Relaxed crystal structures

Co2NbSn (I4/mmm), relaxed in r2SCAN:
{"group": "I4/mmm", "cell": {"a": 4.246, "c": 6.413}, "sites": [["Nb", "2a", 0, 0, 0], ["Sn", "2b", 0, 0, 0.5], ["Co", "4d", 0, 0.5, 0.25]]}

YCo2Ni (R-3m), relaxed in r2SCAN:
{"group": "R-3m", "cell": {"a": 4.881, "c": 25.153}, "sites": [["Y", "3a", 0, 0, 0], ["Y", "6c", 0, 0, 0.1394], ["Ni", "3b", 0, 0, 0.5], ["Ni", "6c", 0, 0, 0.3332], ["Co", "18h", 0.4999, 0.5001, 0.0803]]}

CeCo2Ni (R-3m), relaxed in r2SCAN:
{"group": "R-3m", "cell": {"a": 4.836, "c": 25.727}, "sites": [["Ce", "3a", 0, 0, 0], ["Ce", "6c", 0, 0, 0.1393], ["Ni", "3b", 0, 0, 0.5], ["Ni", "6c", 0, 0, 0.3331], ["Co", "18h", 0.4998, 0.5002, 0.0802]]}

WCo2Ni (Ama2), relaxed in r2SCAN:
{"group": "Ama2", "cell": {"a": 4.135, "b": 8.785, "c": 5.081}, "sites": [["W", "4b", 0.25, 0.3325, 0], ["Co", "4b", 0.25, 0.8359, -0.0039], ["Co", "4b", 0.25, 0.0835, 0.7544], ["Ni", "4b", 0.25, 0.08, 0.2425]]}

TaCo2Ni (Ama2), relaxed in r2SCAN:
{"group": "Ama2", "cell": {"a": 4.187, "b": 8.905, "c": 5.141}, "sites": [["Ta", "4b", 0.25, 0.3337, 0], ["Co", "4b", 0.25, 0.8407, -0.0041], ["Co", "4b", 0.25, 0.0825, 0.7574], ["Ni", "4b", 0.25, 0.0792, 0.2377]]}

Co2BiTe (P-6m2), relaxed in r2SCAN:
{"group": "P-6m2", "cell": {"a": 4.193, "c": 5.089}, "sites": [["Co", "2g", 0, 0, 0.2505], ["Bi", "1c", "1/3", "2/3", 0], ["Te", "1f", "2/3", "1/3", 0.5]]}
